Relaxed surfaces of Ni13As12Bi3 (R-3m)

Miller indices refer to the conventional cell with roughly a = 3.6 Å, c = 117.8 Å. A slab's termination, or an adsorbate's site, needn't be the most stable one. Unless it was free, the lattice is the bulk crystal's, which may come from another functional.

A (0001) slab (12 As, 3 Bi and 13 Ni atoms), relaxed in RPBE with the first 24 atoms held:
28
Lattice="3.6767 0 0 -1.8384 3.1841 0 0 0 51.354" pbc="T T F"
Bi 0 2.123 10.239
Ni 1.838 1.061 11.977
As 0 0 13.123
Ni 1.838 1.061 14.471
As 0 2.123 15.718
Ni 1.838 1.061 17
As 0 0 18.275
Ni 1.838 1.061 19.547
As 0 2.123 20.816
Ni 1.838 1.061 22.091
As 0 0 23.361
Ni 1.838 1.061 24.636
As 0 2.123 25.908
Ni 1.838 1.061 27.182
As 0 0 28.455
Ni 1.838 1.061 29.728
As 0 2.123 31.002
Ni 1.838 1.061 32.272
As 0 0 33.547
Ni 1.838 1.061 34.816
As 0 2.123 36.088
Ni 1.838 1.061 37.364
As 0 0 38.645
Ni 1.838 1.061 39.892
Bi 0 0 7.486
As 0 2.123 41.25
Ni 1.838 1.061 42.375
Bi 0 0 44.076

A (0001) slab with H added as an adsorbate (36 As, 9 Bi, 1 H and 39 Ni atoms), relaxed in RPBE with the first 78 atoms held:
85
Lattice="0 6.3682 0 -5.5151 3.1841 0 0 0 51.354" pbc="T T F"
Bi 0 0 6.028
Bi -1.838 3.184 6.028
Bi -3.677 6.368 6.028
Ni -1.838 1.061 7.729
Ni -3.677 4.245 7.729
Ni 0 4.245 7.729
As -3.677 2.123 8.854
As 0 2.123 8.854
As -1.838 5.307 8.854
Ni -1.838 1.061 10.212
Ni -3.677 4.245 10.212
Ni 0 4.245 10.212
As 0 0 11.459
As -1.838 3.184 11.459
As -3.677 6.368 11.459
Ni -1.838 1.061 12.74
Ni -3.677 4.245 12.74
Ni 0 4.245 12.74
As -3.677 2.123 14.016
As 0 2.123 14.016
As -1.838 5.307 14.016
Ni -1.838 1.061 15.288
Ni -3.677 4.245 15.288
Ni 0 4.245 15.288
As 0 0 16.557
As -1.838 3.184 16.557
As -3.677 6.368 16.557
Ni -1.838 1.061 17.832
Ni -3.677 4.245 17.832
Ni 0 4.245 17.832
As -3.677 2.123 19.102
As 0 2.123 19.102
As -1.838 5.307 19.102
Ni -1.838 1.061 20.376
Ni -3.677 4.245 20.376
Ni 0 4.245 20.376
As 0 0 21.649
As -1.838 3.184 21.649
As -3.677 6.368 21.649
Ni -1.838 1.061 22.922
Ni -3.677 4.245 22.922
Ni 0 4.245 22.922
As -3.677 2.123 24.196
As 0 2.123 24.196
As -1.838 5.307 24.196
Ni -1.838 1.061 25.468
Ni -3.677 4.245 25.468
Ni 0 4.245 25.468
As 0 0 26.743
As -1.838 3.184 26.743
As -3.677 6.368 26.743
Ni -1.838 1.061 28.013
Ni -3.677 4.245 28.013
Ni 0 4.245 28.013
As -3.677 2.123 29.288
As 0 2.123 29.288
As -1.838 5.307 29.288
Ni -1.838 1.061 30.557
Ni -3.677 4.245 30.557
Ni 0 4.245 30.557
As 0 0 31.829
As -1.838 3.184 31.829
As -3.677 6.368 31.829
Ni -1.838 1.061 33.104
Ni -3.677 4.245 33.104
Ni 0 4.245 33.104
As -3.677 2.123 34.386
As 0 2.123 34.386
As -1.838 5.307 34.386
Ni -1.838 1.061 35.633
Ni -3.677 4.245 35.633
Ni 0 4.245 35.633
As 0 0 36.981
As -1.838 3.184 36.981
As -3.677 6.368 36.981
Ni -1.838 1.061 38.127
Ni -3.677 4.245 38.127
Ni 0 4.245 38.127
Bi -3.628 2.094 39.885
Bi 0 2.179 39.885
Bi -1.887 5.279 39.885
Bi -1.838 3.184 42.686
Bi -3.677 6.368 42.686
Bi 0 0 43.194
H 0 0 45.034

A (0001) slab with H added as an adsorbate (36 As, 9 Bi, 1 H and 39 Ni atoms), relaxed in RPBE with the first 78 atoms held:
85
Lattice="0 6.3682 0 -5.5151 3.1841 0 0 0 51.354" pbc="T T F"
Bi 0 0 6.028
Bi -1.838 3.184 6.028
Bi -3.677 6.368 6.028
Ni -1.838 1.061 7.729
Ni -3.677 4.245 7.729
Ni 0 4.245 7.729
As -3.677 2.123 8.854
As 0 2.123 8.854
As -1.838 5.307 8.854
Ni -1.838 1.061 10.212
Ni -3.677 4.245 10.212
Ni 0 4.245 10.212
As 0 0 11.459
As -1.838 3.184 11.459
As -3.677 6.368 11.459
Ni -1.838 1.061 12.74
Ni -3.677 4.245 12.74
Ni 0 4.245 12.74
As -3.677 2.123 14.016
As 0 2.123 14.016
As -1.838 5.307 14.016
Ni -1.838 1.061 15.288
Ni -3.677 4.245 15.288
Ni 0 4.245 15.288
As 0 0 16.557
As -1.838 3.184 16.557
As -3.677 6.368 16.557
Ni -1.838 1.061 17.832
Ni -3.677 4.245 17.832
Ni 0 4.245 17.832
As -3.677 2.123 19.102
As 0 2.123 19.102
As -1.838 5.307 19.102
Ni -1.838 1.061 20.376
Ni -3.677 4.245 20.376
Ni 0 4.245 20.376
As 0 0 21.649
As -1.838 3.184 21.649
As -3.677 6.368 21.649
Ni -1.838 1.061 22.922
Ni -3.677 4.245 22.922
Ni 0 4.245 22.922
As -3.677 2.123 24.196
As 0 2.123 24.196
As -1.838 5.307 24.196
Ni -1.838 1.061 25.468
Ni -3.677 4.245 25.468
Ni 0 4.245 25.468
As 0 0 26.743
As -1.838 3.184 26.743
As -3.677 6.368 26.743
Ni -1.838 1.061 28.013
Ni -3.677 4.245 28.013
Ni 0 4.245 28.013
As -3.677 2.123 29.288
As 0 2.123 29.288
As -1.838 5.307 29.288
Ni -1.838 1.061 30.557
Ni -3.677 4.245 30.557
Ni 0 4.245 30.557
As 0 0 31.829
As -1.838 3.184 31.829
As -3.677 6.368 31.829
Ni -1.838 1.061 33.104
Ni -3.677 4.245 33.104
Ni 0 4.245 33.104
As -3.677 2.123 34.386
As 0 2.123 34.386
As -1.838 5.307 34.386
Ni -1.838 1.061 35.633
Ni -3.677 4.245 35.633
Ni 0 4.245 35.633
As 0 0 36.981
As -1.838 3.184 36.981
As -3.677 6.368 36.981
Ni -1.838 1.061 38.127
Ni -3.677 4.245 38.127
Ni 0 4.245 38.127
H -1.838 1.061 39.677
Bi -3.838 2.216 39.953
Bi -1.838 5.121 39.953
Bi -5.354 5.4 39.953
Bi -0.265 0.153 42.844
Bi -1.838 2.878 42.844
Bi -3.412 6.521 42.844

A (0001) slab (36 As, 9 Bi and 39 Ni atoms), relaxed in RPBE with the first 78 atoms held:
84
Lattice="0 6.3682 0 -5.5151 3.1841 0 0 0 51.354" pbc="T T F"
Bi 0 0 6.028
Bi -1.838 3.184 6.028
Bi -3.677 6.368 6.028
Ni -1.838 1.061 7.729
Ni -3.677 4.245 7.729
Ni 0 4.245 7.729
As -3.677 2.123 8.854
As 0 2.123 8.854
As -1.838 5.307 8.854
Ni -1.838 1.061 10.212
Ni -3.677 4.245 10.212
Ni 0 4.245 10.212
As 0 0 11.459
As -1.838 3.184 11.459
As -3.677 6.368 11.459
Ni -1.838 1.061 12.74
Ni -3.677 4.245 12.74
Ni 0 4.245 12.74
As -3.677 2.123 14.016
As 0 2.123 14.016
As -1.838 5.307 14.016
Ni -1.838 1.061 15.288
Ni -3.677 4.245 15.288
Ni 0 4.245 15.288
As 0 0 16.557
As -1.838 3.184 16.557
As -3.677 6.368 16.557
Ni -1.838 1.061 17.832
Ni -3.677 4.245 17.832
Ni 0 4.245 17.832
As -3.677 2.123 19.102
As 0 2.123 19.102
As -1.838 5.307 19.102
Ni -1.838 1.061 20.376
Ni -3.677 4.245 20.376
Ni 0 4.245 20.376
As 0 0 21.649
As -1.838 3.184 21.649
As -3.677 6.368 21.649
Ni -1.838 1.061 22.922
Ni -3.677 4.245 22.922
Ni 0 4.245 22.922
As -3.677 2.123 24.196
As 0 2.123 24.196
As -1.838 5.307 24.196
Ni -1.838 1.061 25.468
Ni -3.677 4.245 25.468
Ni 0 4.245 25.468
As 0 0 26.743
As -1.838 3.184 26.743
As -3.677 6.368 26.743
Ni -1.838 1.061 28.013
Ni -3.677 4.245 28.013
Ni 0 4.245 28.013
As -3.677 2.123 29.288
As 0 2.123 29.288
As -1.838 5.307 29.288
Ni -1.838 1.061 30.557
Ni -3.677 4.245 30.557
Ni 0 4.245 30.557
As 0 0 31.829
As -1.838 3.184 31.829
As -3.677 6.368 31.829
Ni -1.838 1.061 33.104
Ni -3.677 4.245 33.104
Ni 0 4.245 33.104
As -3.677 2.123 34.386
As 0 2.123 34.386
As -1.838 5.307 34.386
Ni -1.838 1.061 35.633
Ni -3.677 4.245 35.633
Ni 0 4.245 35.633
As 0 0 36.981
As -1.838 3.184 36.981
As -3.677 6.368 36.981
Ni -1.838 1.061 38.127
Ni -3.677 4.245 38.127
Ni 0 4.245 38.127
Bi -3.674 2.121 39.909
Bi 0 2.126 39.909
Bi -1.841 5.305 39.909
Bi 0 0 42.66
Bi -1.838 3.184 42.668
Bi -3.677 6.368 42.668
